Relaxed point defects in Sr4Sn3O10 (I4/mmm)

Each is one defect in a periodic cell, named by the atoms that it adds and removes. Nearby atoms may have rearranged, and its site needn't be the most stable one. Unless it was free, the lattice is the bulk crystal's, which may come from another functional.

Cr in place of one Sn atom (CrO50Sn14Sr20, charge +2), loosely relaxed in r2SCAN:
85
Lattice="8.1252 4.0626 0 4.0626 -8.1252 0 2.0313 2.0313 -14.3899" pbc="T T T"
Sn 6.109 -2.023 -14.388
Sn 10.183 2.069 -14.365
O 4.08 -2.008 -14.073
O 6.132 -0.001 -14.108
O 10.183 4.105 -14.019
O 12.2 -2.033 -13.927
Sr 8.219 -4.106 -12.38
Sr 8.097 -0.007 -12.429
Sr 4.111 0.095 -12.385
Sr 12.208 0.067 -12.396
O 6.146 2.146 -12.358
Sr 8.08 3.956 -12.43
O 6.406 -2.289 -12.349
O 9.879 -1.947 -12.321
O 9.893 1.867 -12.336
O 6.26 -5.825 -12.167
O 4.05 -1.927 -10.652
O 12.36 -2.059 -10.591
O 10.147 4.278 -10.597
O 6.199 -0.015 -10.501
Cr 5.963 -6.149 -10.45
O 10.177 -4.044 -10.376
O 4.015 2.016 -10.369
Sn 10.164 2.018 -10.351
Sn 6.087 -2.07 -10.336
Sn 10.104 -2.028 -10.289
Sn 6.08 2.028 -10.327
O 6.02 -4.174 -10.218
O 10.231 -0.01 -10.202
O 8.14 2.114 -10.212
O 8.106 -2.096 -9.972
O 6.068 -6.173 -8.672
Sr 8.061 -4.24 -8.551
Sr 4.101 -4.059 -8.476
Sr 4.088 0 -8.545
Sr 8.004 0.039 -8.517
Sr 8.13 4.087 -8.486
O 10.563 -2.067 -8.318
O 5.797 -1.968 -8.316
O 6.034 1.985 -8.283
O 10.293 2.277 -8.345
O 8.054 -0.219 -6.159
O 4.265 -4.288 -6.07
O 7.873 -4.113 -6.081
O 3.969 0.201 -6.102
O 8.368 4.258 -6.109
Sr 6.167 -2.086 -5.888
Sr 10.249 -1.981 -5.902
Sr 5.997 1.966 -5.85
Sr 10.171 2.179 -5.868
Sr 6.096 -6.096 -5.785
O 10.154 -4.039 -4.367
O 4.112 -2.031 -4.29
O 8.107 2.033 -4.303
O 10.175 0.018 -4.233
Sn 4.057 -0.014 -4.054
Sn 8.145 0.009 -4.111
Sn 8.101 4.067 -4.069
Sn 4.084 -4.057 -4.028
Sn 8.146 -4.048 -4.016
O 6.102 0.04 -3.968
O 8.107 -2.013 -3.851
O 2.016 -0.036 -3.851
O 4.055 2.024 -3.869
O 4.052 -6.1 -3.73
O 6.114 -4.07 -3.698
Sr 6.116 -6.097 -1.984
O 8.584 -4.081 -1.993
O 3.785 -3.793 -2.002
Sr 2.003 -1.961 -2.028
Sr 6.101 -2.007 -2.007
Sr 10.119 -1.932 -2.032
O 4.071 -0.24 -2.011
O 8.315 0.238 -2.013
Sr 6.056 1.938 -2.039
O 7.901 3.743 -2.018
O 6.115 -4.047 -0.289
O 4.006 -6.107 -0.219
O 8.156 -2.001 -0.119
O 6.113 0.065 -0.118
O 8.1 -6.092 -0.022
Sn 12.138 -4.063 -0.023
Sn 8.155 -4.041 -0.005
O 1.998 0.014 -0.012
Sn 4.07 -0.014 -0.004

Cr in place of one Sn atom (CrO50Sn14Sr20, atomic moments summing to 1.8 μB), loosely relaxed in r2SCAN:
85
Lattice="8.1252 4.0626 0 4.0626 -8.1252 0 2.0313 2.0313 -14.3899" pbc="T T T"
Sn 6.097 -6.069 -14.388
Sn 10.19 -2.047 -14.379
O 10.08 -0.004 -14.378
Sn 6.101 2.013 -14.373
Sn 10.159 2.036 -14.35
O 10.167 4.079 -14.201
O 12.202 -1.974 -14.062
O 6.08 0.001 -14
O 8.13 2.053 -14.039
O 6.043 -2.328 -12.362
Sr 8.174 -0.033 -12.385
O 5.763 2.298 -12.37
Sr 8.169 4.114 -12.353
O 6.303 -5.908 -12.323
Sr 8.058 -4.018 -12.314
O 10.013 -2.168 -12.343
Sr 12.25 -0.025 -12.319
Sr 3.982 0.115 -12.336
O 10.494 1.962 -12.345
O 6.071 -0.011 -10.615
O 8.111 2.005 -10.625
O 12.304 -2.005 -10.527
O 10.143 4.133 -10.479
O 10.175 -0.005 -10.356
Sn 6.07 2.026 -10.366
Cr 6.103 -6.075 -10.311
O 8.136 -2.056 -10.281
Sn 6.08 -2.04 -10.299
Sn 10.197 -2.039 -10.313
Sn 10.15 2.064 -10.345
O 6.092 -4.097 -10.188
O 10.186 -4.071 -10.176
O 3.963 2.033 -10.231
O 4.059 -2.031 -10.144
Sr 8.071 -4.086 -8.559
O 5.988 -6.161 -8.461
Sr 4.088 -4.145 -8.533
Sr 4.018 0.04 -8.532
Sr 8.104 0.036 -8.532
Sr 8.222 4.119 -8.541
O 10.386 -2.001 -8.28
O 6.149 -1.851 -8.252
O 6.133 1.847 -8.322
O 9.969 2.123 -8.312
O 4.122 -4.285 -6.066
O 7.944 -4.179 -6.117
O 8.358 -0.056 -6.133
O 3.849 0.247 -6.097
O 8.38 4.211 -6.067
Sr 6.082 -6.086 -5.868
Sr 6.167 -2.114 -5.867
Sr 10.232 -1.919 -5.864
Sr 6.006 2.008 -5.887
Sr 10.076 2.1 -5.894
O 10.167 -4.021 -4.355
O 4.045 -2.027 -4.383
O 6.095 -0.019 -4.32
O 8.098 2.04 -4.172
Sn 8.159 -4.073 -4.063
Sn 4.058 -0.024 -4.055
Sn 8.126 0.008 -4.09
Sn 4.077 -4.031 -4.018
O 8.106 -2.029 -4.03
Sn 8.121 4.082 -4.027
O 6.126 -4.067 -3.867
O 10.156 0 -3.854
O 4.125 2.016 -3.812
O 4.065 -6.07 -3.736
O 2.033 -0.019 -3.707
Sr 6.123 -6.068 -1.98
O 8.405 -3.942 -2.021
O 4.114 -3.624 -2.012
Sr 1.999 -2.055 -1.985
Sr 6.206 -2.081 -1.981
Sr 10.162 -2.026 -1.987
O 4.389 -0.27 -2.014
O 7.875 0.092 -2.018
Sr 6.053 1.974 -1.999
O 7.776 3.858 -2.011
O 4.078 -6.072 -0.289
O 2.035 -0.018 -0.31
O 10.145 -0.029 -0.249
O 4.12 2.018 -0.243
O 6.11 -4.093 -0.086
Sn 4.051 -4.034 -0.007

Cr in place of one Sn atom (CrO50Sn14Sr20, charge -1, atomic moments summing to 2.7 μB), relaxed in r2SCAN:
85
Lattice="8.1252 4.0626 0 4.0626 -8.1252 0 2.0313 2.0313 -14.3899" pbc="T T T"
Sn 10.179 -2.063 -14.361
Sn 6.059 -2.005 -14.381
O 8.124 -2.032 -14.353
Sn 6.11 2.046 -14.376
O 10.18 4.065 -14.378
Sn 10.178 2.021 -14.34
O 12.2 -1.983 -14.159
O 10.1 -0.02 -14.165
O 6.042 0.017 -14.042
O 8.144 2.065 -14.049
O 6.279 -5.987 -12.387
O 10.132 -2.395 -12.352
O 5.912 -2.298 -12.366
Sr 8.122 -0.036 -12.364
O 5.801 2.345 -12.375
Sr 8.003 -4.044 -12.286
Sr 12.228 -0.078 -12.305
Sr 3.993 0.174 -12.306
O 10.585 2.129 -12.348
Sr 8.212 4.148 -12.328
O 8.121 2.033 -10.665
O 6.053 -0.005 -10.624
O 8.117 -2.037 -10.48
O 10.167 -0.005 -10.548
O 12.223 -2.029 -10.448
O 10.161 4.116 -10.391
Cr 6.102 -6.073 -10.314
O 6.071 -4.086 -10.262
Sn 10.171 -2.057 -10.325
Sn 6.064 -2.034 -10.297
Sn 6.082 2.046 -10.337
Sn 10.17 2.057 -10.347
O 4.028 2.058 -10.223
O 10.181 -4.071 -10.006
O 4.059 -2.029 -9.99
Sr 4.104 -4.215 -8.558
Sr 8 -4.088 -8.556
Sr 8.147 0.006 -8.515
Sr 3.988 0.141 -8.536
Sr 8.274 4.141 -8.549
O 6.009 -6.113 -8.323
O 6.319 -1.942 -8.254
O 10.19 -1.829 -8.285
O 6.191 1.756 -8.299
O 9.889 2.044 -8.319
O 8.002 -4.251 -6.115
O 4.062 -4.233 -6.081
O 8.375 0.043 -6.101
O 3.869 0.236 -6.081
O 8.352 4.143 -6.068
Sr 6.081 -6.09 -5.889
Sr 6.133 -2.103 -5.869
Sr 10.193 -1.92 -5.877
Sr 6.044 2.019 -5.902
Sr 10.071 2.071 -5.913
O 10.174 -4.018 -4.308
O 4.012 -2.021 -4.342
O 6.1 -0.013 -4.321
O 8.118 -2.038 -4.172
Sn 8.16 -4.077 -4.067
Sn 8.127 -0.004 -4.067
O 6.12 -4.056 -3.955
Sn 4.072 -4.032 -4.032
Sn 4.067 -0.005 -4.044
O 8.136 2.032 -4.038
Sn 8.133 4.082 -4.031
O 4.073 -6.065 -3.8
O 10.158 -0.026 -3.812
O 2.041 0.028 -3.708
O 4.149 2.028 -3.743
Sr 6.1 -6.038 -1.989
O 8.264 -3.804 -2.013
O 4.185 -3.689 -2.011
Sr 6.194 -2.098 -1.965
Sr 10.186 -2.051 -1.998
Sr 2.072 -2.033 -1.983
O 4.379 -0.316 -2.013
O 7.83 -0.076 -2.011
Sr 6.13 1.963 -1.978
O 7.77 3.947 -2.028
O 4.112 2.026 -0.375
O 4.096 -6.064 -0.265
O 10.142 -0.051 -0.346
O 2.045 0.008 -0.327
Sn 4.075 -8.103 -0.023

Cr in place of one Sn atom (CrO50Sn14Sr20, charge +1, atomic moments summing to 0.9 μB), loosely relaxed in r2SCAN:
85
Lattice="8.1252 4.0626 0 4.0626 -8.1252 0 2.0313 2.0313 -14.3899" pbc="T T T"
Sn 6.101 -2.012 -14.377
Sn 6.124 2.022 -14.381
Sn 10.169 2.052 -14.351
O 10.162 0.008 -14.331
O 4.047 2.068 -14.304
O 10.198 4.099 -14.153
O 4.069 -2.039 -14.043
O 12.198 -2.04 -14.015
O 6.125 0.007 -14.028
O 6.415 -2.325 -12.366
Sr 8.161 -0.048 -12.394
Sr 4.046 0.068 -12.359
Sr 8.185 -4.144 -12.339
O 9.912 -2.155 -12.346
Sr 12.238 0.003 -12.346
O 9.775 2.024 -12.34
O 6.249 2.292 -12.349
Sr 8.151 4.078 -12.35
O 6.166 -5.911 -12.203
O 4.061 -1.977 -10.67
O 6.165 -0.011 -10.567
O 12.299 -2.07 -10.494
O 4.008 2.039 -10.452
O 10.152 4.187 -10.489
Cr 6.062 -6.101 -10.394
Sn 6.1 -2.072 -10.359
O 10.197 0.002 -10.427
Sn 10.167 -2.029 -10.302
Sn 6.096 2.027 -10.316
Sn 10.154 2.061 -10.349
O 6.031 -4.157 -10.226
O 10.164 -4.057 -10.177
O 8.131 -2.08 -10.059
O 8.131 2.074 -10.051
O 6.135 -6.167 -8.611
Sr 8.077 -4.214 -8.556
Sr 4.074 -0.009 -8.554
Sr 8.178 4.183 -8.553
Sr 4.062 -4.014 -8.511
Sr 8.052 -0.016 -8.529
O 5.865 -1.937 -8.333
O 10.445 -1.92 -8.284
O 5.889 1.882 -8.285
O 10.394 2.103 -8.322
O 4.303 -4.274 -6.08
O 7.863 -4.123 -6.086
O 7.927 -0.088 -6.143
O 4.002 0.194 -6.079
O 8.344 4.248 -6.128
Sr 6.149 -2.088 -5.908
Sr 10.257 -1.989 -5.886
Sr 6.027 1.919 -5.867
Sr 10.169 2.173 -5.881
Sr 6.119 -6.09 -5.82
O 10.153 -4.085 -4.375
O 4.121 -2.024 -4.303
O 10.172 0.043 -4.311
O 8.14 2.043 -4.209
Sn 8.143 0.014 -4.098
Sn 8.098 4.075 -4.08
Sn 8.141 -4.058 -4.03
Sn 4.078 -4.044 -4.04
O 8.125 -2.017 -3.989
Sn 4.057 -0.01 -4.028
O 2.01 0.01 -3.902
O 6.102 0.044 -3.866
O 4.001 -6.085 -3.771
O 4.057 2.025 -3.822
O 6.105 -4.082 -3.697
Sr 6.105 -6.117 -1.98
O 8.55 -3.959 -2.012
O 3.757 -3.785 -2.002
Sr 1.959 -1.967 -2.018
Sr 6.091 -2 -2.011
Sr 10.144 -1.933 -1.992
O 3.97 -0.325 -1.998
O 8.396 0.102 -2.014
Sr 6.071 2.012 -2.02
O 7.946 3.819 -2.017
O 6.105 -4.032 -0.31
O 6.12 0.031 -0.262
O 4.024 -6.093 -0.233
O 4.057 2.024 -0.215
Sn 8.141 -4.065 -0.013
Sn 12.16 -4.046 0.001
